Relaxed surfaces of CdAgAlTe3 (C2221)

Miller indices refer to the conventional cell with roughly a = 18.6 Å, b = 6.4 Å, c = 6.4 Å. A slab's termination, or an adsorbate's site, needn't be the most stable one. Unless it was free, the lattice is the bulk crystal's, which may come from another functional.

A (011) slab (8 Ag, 8 Al, 8 Cd and 24 Te atoms), relaxed in r2SCAN+rVV10 with the first 24 atoms held:
48
Lattice="9.0411 0 0 0 18.5602 0 0 0 21.3956" pbc="T T F"
Te 2.263 0 9.49
Te 2.077 6.308 9.491
Te 6.629 12.252 9.46
Te 6.624 0 9.646
Al 4.443 1.477 9.568
Ag 8.964 1.514 9.568
Te 6.81 6.308 9.645
Ag 4.443 7.766 9.568
Al 8.964 7.803 9.568
Cd 8.964 13.799 9.568
Cd 4.443 14.041 9.568
Te 2.258 12.252 9.676
Te 4.33 2.972 11.72
Te 9.005 9.28 11.75
Cd 6.665 4.519 11.828
Cd 2.145 4.761 11.828
Al 2.145 10.757 11.828
Ag 6.665 10.794 11.828
Te 8.819 15.588 11.751
Ag 2.145 17.046 11.828
Al 6.665 17.083 11.828
Te 9 2.972 11.936
Te 4.325 9.28 11.906
Te 4.512 15.588 11.905
Te 8.928 2.63 6.944
Te 4.593 9.002 6.986
Te 4.329 15.313 7.051
Te 0.082 15.39 7.209
Te 4.485 2.828 7.348
Te 8.869 9.097 7.306
Cd 1.992 3.998 7.93
Cd 6.916 4.126 7.943
Al 6.586 10.168 7.942
Ag 6.674 16.433 7.919
Al 2.261 16.503 7.922
Ag 2.35 10.137 7.961
Ag 4.238 0.857 13.435
Al 0.002 0.888 13.454
Al 4.328 7.223 13.474
Ag 8.955 7.153 13.476
Cd 4.596 13.278 13.466
Cd 8.713 13.406 13.453
Te 2.103 12.108 14.047
Te 6.761 18.378 14.089
Te 6.506 6.11 14.187
Te 2.259 6.033 14.345
Te 1.996 18.283 14.41
Te 6.701 11.91 14.451

A (011) slab with O added as an adsorbate (8 Ag, 8 Al, 8 Cd, 1 O and 24 Te atoms), relaxed in r2SCAN+rVV10 with the first 24 atoms held:
49
Lattice="9.0411 0 0 0 18.5602 0 0 0 21.3956" pbc="T T F"
Te 8.928 2.63 5.694
Te 4.593 9.002 5.736
Te 4.329 15.313 5.801
Te 0.082 15.39 5.959
Te 4.485 2.828 6.098
Te 8.869 9.097 6.056
Cd 1.992 3.998 6.68
Cd 6.916 4.126 6.693
Ag 2.35 10.137 6.711
Al 6.586 10.168 6.692
Ag 6.674 16.433 6.669
Al 2.261 16.503 6.672
Te 2.263 0 8.24
Te 2.077 6.308 8.241
Te 6.629 12.252 8.21
Al 4.443 1.477 8.318
Ag 8.964 1.514 8.318
Ag 4.443 7.766 8.318
Al 8.964 7.803 8.318
Cd 8.964 13.799 8.318
Cd 4.443 14.041 8.318
Te 6.624 0 8.396
Te 6.81 6.308 8.395
Te 2.258 12.252 8.426
Te 4.341 3.004 10.447
Ag 2.115 16.842 10.368
Te 8.942 9.334 10.452
Te 8.75 15.508 10.544
Te 8.947 3.053 10.637
Te 4.403 9.349 10.604
Al 2.132 10.738 10.581
Al 6.625 17.104 10.621
Cd 6.626 4.685 10.74
Cd 2.132 4.809 10.669
Te 4.485 15.544 10.729
Ag 6.709 11.142 10.816
O 1.282 18.379 11.896
Al 0.014 0.976 12.168
Al 4.328 7.343 12.227
Ag 8.928 7.259 12.233
Cd 4.561 13.246 12.313
Cd 8.701 13.359 12.27
Ag 4.403 1.201 12.514
Te 2.08 12.031 12.834
Te 6.811 18.412 12.88
Te 2.252 6.171 13.119
Te 6.485 6.255 13.059
Te 6.679 11.99 13.45
Te 2.094 0.397 13.711

A (011) slab with S added as an adsorbate (8 Ag, 8 Al, 8 Cd, 1 S and 24 Te atoms), relaxed in r2SCAN+rVV10 with the first 24 atoms held:
49
Lattice="9.0411 0 0 0 18.5602 0 0 0 21.3956" pbc="T T F"
Te 8.928 2.63 5.694
Te 4.593 9.002 5.736
Te 4.329 15.313 5.801
Te 0.082 15.39 5.959
Te 4.485 2.828 6.098
Te 8.869 9.097 6.056
Cd 1.992 3.998 6.68
Cd 6.916 4.126 6.693
Ag 2.35 10.137 6.711
Al 6.586 10.168 6.692
Ag 6.674 16.433 6.669
Al 2.261 16.503 6.672
Te 2.263 0 8.24
Te 2.077 6.308 8.241
Te 6.629 12.252 8.21
Al 4.443 1.477 8.318
Ag 8.964 1.514 8.318
Ag 4.443 7.766 8.318
Al 8.964 7.803 8.318
Cd 8.964 13.799 8.318
Cd 4.443 14.041 8.318
Te 6.624 0 8.396
Te 6.81 6.308 8.395
Te 2.258 12.252 8.426
Te 4.296 2.93 10.5
Te 8.945 9.336 10.456
Te 8.916 15.649 10.481
Te 8.901 2.973 10.628
Te 4.403 9.359 10.611
Al 2.131 10.75 10.587
Al 6.675 17.066 10.586
Cd 6.586 4.636 10.719
Cd 2.071 4.755 10.664
Te 4.423 15.658 10.664
Ag 6.716 11.144 10.821
Ag 2.156 17.526 10.796
Ag 4.242 0.721 12.161
Ag 8.93 7.241 12.222
Al 4.315 7.315 12.191
Cd 4.551 13.355 12.242
Cd 8.735 13.489 12.2
Al 8.896 1.221 12.544
Te 2.086 12.107 12.804
Te 6.784 18.307 12.882
Te 6.481 6.236 13.021
Te 2.246 6.142 13.098
Te 6.695 12.151 13.387
Te 2.067 18.213 13.461
S 1.127 1.804 14.216

A (011) slab with S added as an adsorbate (8 Ag, 8 Al, 8 Cd, 1 S and 24 Te atoms), relaxed in r2SCAN+rVV10 with the first 24 atoms held:
49
Lattice="9.0411 0 0 0 18.5602 0 0 0 21.3956" pbc="T T F"
Te 8.928 2.63 5.694
Te 4.593 9.002 5.736
Te 4.329 15.313 5.801
Te 0.082 15.39 5.959
Te 4.485 2.828 6.098
Te 8.869 9.097 6.056
Cd 1.992 3.998 6.68
Cd 6.916 4.126 6.693
Ag 2.35 10.137 6.711
Al 6.586 10.168 6.692
Ag 6.674 16.433 6.669
Al 2.261 16.503 6.672
Te 2.263 0 8.24
Te 2.077 6.308 8.241
Te 6.629 12.252 8.21
Al 4.443 1.477 8.318
Ag 8.964 1.514 8.318
Ag 4.443 7.766 8.318
Al 8.964 7.803 8.318
Cd 8.964 13.799 8.318
Cd 4.443 14.041 8.318
Te 6.624 0 8.396
Te 6.81 6.308 8.395
Te 2.258 12.252 8.426
Te 4.31 3.041 10.407
Te 8.947 9.327 10.46
Te 8.799 15.607 10.518
Ag 2.214 17.065 10.528
Te 4.398 9.345 10.619
Al 2.13 10.744 10.587
Te 8.935 2.935 10.683
Cd 6.652 4.64 10.719
Cd 2.053 4.78 10.66
Te 4.518 15.552 10.698
Al 6.625 17.154 10.652
Ag 6.714 11.136 10.817
Ag 8.924 7.232 12.226
Al 4.311 7.306 12.205
Cd 8.703 13.446 12.24
Cd 4.577 13.268 12.301
Al 8.949 1.041 12.482
Ag 4.25 1.413 12.603
S 1.309 17.868 12.733
Te 2.076 12.087 12.812
Te 6.596 18.493 12.92
Te 6.477 6.224 13.035
Te 2.239 6.133 13.114
Te 6.712 12.037 13.428
Te 1.968 1.248 14.168

A (011) slab (8 Ag, 8 Al, 8 Cd and 24 Te atoms), relaxed in r2SCAN+rVV10 with the first 24 atoms held:
48
Lattice="9.0411 0 0 0 18.5602 0 0 0 21.3956" pbc="T T F"
Te 8.928 2.63 5.694
Te 4.593 9.002 5.736
Te 4.329 15.313 5.801
Te 0.082 15.39 5.959
Te 4.485 2.828 6.098
Te 8.869 9.097 6.056
Cd 1.992 3.998 6.68
Cd 6.916 4.126 6.693
Ag 2.35 10.137 6.711
Al 6.586 10.168 6.692
Ag 6.674 16.433 6.669
Al 2.261 16.503 6.672
Te 2.263 0 8.24
Te 2.077 6.308 8.241
Te 6.629 12.252 8.21
Al 4.443 1.477 8.318
Ag 8.964 1.514 8.318
Ag 4.443 7.766 8.318
Al 8.964 7.803 8.318
Cd 8.964 13.799 8.318
Cd 4.443 14.041 8.318
Te 6.624 0 8.396
Te 6.81 6.308 8.395
Te 2.258 12.252 8.426
Te 4.349 3.004 10.443
Te 8.943 9.341 10.453
Te 8.865 15.636 10.479
Te 4.405 9.362 10.61
Al 2.131 10.751 10.585
Te 4.375 15.638 10.648
Al 6.615 17.032 10.559
Te 8.956 3.014 10.66
Cd 6.64 4.678 10.737
Cd 2.143 4.806 10.671
Ag 6.715 11.15 10.822
Ag 2.097 17.462 10.848
Ag 4.181 0.874 12.152
Al 8.99 0.946 12.209
Al 4.323 7.354 12.228
Cd 4.536 13.352 12.235
Cd 8.72 13.47 12.196
Ag 8.928 7.279 12.252
Te 2.074 12.097 12.806
Te 6.717 18.373 12.802
Te 6.484 6.257 13.048
Te 2.252 6.17 13.116
Te 6.675 12.146 13.389
Te 1.94 18.53 13.388

A (011) slab (8 Ag, 8 Al, 8 Cd and 24 Te atoms), relaxed in HSE06+D4 with the first 24 atoms held:
48
Lattice="9.0411 0 0 0 18.5602 0 0 0 21.3956" pbc="T T F"
Te 8.928 2.63 5.694
Te 4.593 9.002 5.736
Te 4.329 15.313 5.801
Te 0.082 15.39 5.959
Te 4.485 2.828 6.098
Te 8.869 9.097 6.056
Cd 1.992 3.998 6.68
Cd 6.916 4.126 6.693
Ag 2.35 10.137 6.711
Al 6.586 10.168 6.692
Ag 6.674 16.433 6.669
Al 2.261 16.503 6.672
Te 2.263 0 8.24
Te 2.077 6.308 8.241
Te 6.629 12.252 8.21
Al 4.443 1.477 8.318
Ag 8.964 1.514 8.318
Ag 4.443 7.766 8.318
Al 8.964 7.803 8.318
Cd 8.964 13.799 8.318
Cd 4.443 14.041 8.318
Te 6.624 0 8.396
Te 6.81 6.308 8.395
Te 2.258 12.252 8.426
Te 4.348 3.021 10.406
Te 8.957 9.344 10.424
Te 8.806 15.621 10.458
Al 6.593 17.047 10.54
Te 8.938 3.042 10.633
Cd 2.137 4.786 10.635
Te 4.366 9.37 10.585
Al 2.118 10.766 10.565
Te 4.375 15.647 10.62
Cd 6.617 4.682 10.718
Ag 6.696 11.052 10.767
Ag 2.03 17.359 10.773
Al 9.002 0.96 12.137
Ag 4.243 0.969 12.195
Ag 8.925 7.312 12.245
Al 4.312 7.361 12.179
Cd 4.523 13.392 12.232
Cd 8.706 13.497 12.215
Te 2.063 12.124 12.766
Te 6.749 18.388 12.762
Te 6.47 6.282 13
Te 2.255 6.168 13.059
Te 6.651 12.122 13.314
Te 1.953 18.525 13.277

A (011) slab with O added as an adsorbate (8 Ag, 8 Al, 8 Cd, 1 O and 24 Te atoms), relaxed in HSE06+D4 with the first 24 atoms held:
49
Lattice="9.0411 0 0 0 18.5602 0 0 0 21.3956" pbc="T T F"
Te 8.928 2.63 5.694
Te 4.593 9.002 5.736
Te 4.329 15.313 5.801
Te 0.082 15.39 5.959
Te 4.485 2.828 6.098
Te 8.869 9.097 6.056
Cd 1.992 3.998 6.68
Cd 6.916 4.126 6.693
Ag 2.35 10.137 6.711
Al 6.586 10.168 6.692
Ag 6.674 16.433 6.669
Al 2.261 16.503 6.672
Te 2.263 0 8.24
Te 2.077 6.308 8.241
Te 6.629 12.252 8.21
Al 4.443 1.477 8.318
Ag 8.964 1.514 8.318
Ag 4.443 7.766 8.318
Al 8.964 7.803 8.318
Cd 8.964 13.799 8.318
Cd 4.443 14.041 8.318
Te 6.624 0 8.396
Te 6.81 6.308 8.395
Te 2.258 12.252 8.426
Te 8.951 9.34 10.423
Te 4.429 2.948 10.474
Te 0.075 3.215 10.489
Te 8.707 15.614 10.455
Al 6.444 16.974 10.487
Te 4.374 9.38 10.573
Al 2.111 10.756 10.559
Te 4.235 15.582 10.627
Cd 6.705 4.658 10.724
Cd 2.35 4.859 10.65
Ag 1.914 17.362 10.743
Ag 6.698 11.068 10.771
Ag 3.88 0.809 12.095
Al 9.012 1.326 12.188
Ag 8.978 7.317 12.25
Al 4.37 7.39 12.194
Cd 4.482 13.324 12.228
Cd 8.687 13.483 12.199
O 7.345 1.163 12.434
Te 2.021 12.082 12.778
Te 6.24 18.157 12.804
Te 6.517 6.281 12.993
Te 2.312 6.215 13.088
Te 6.637 12.12 13.329
Te 1.647 18.428 13.289
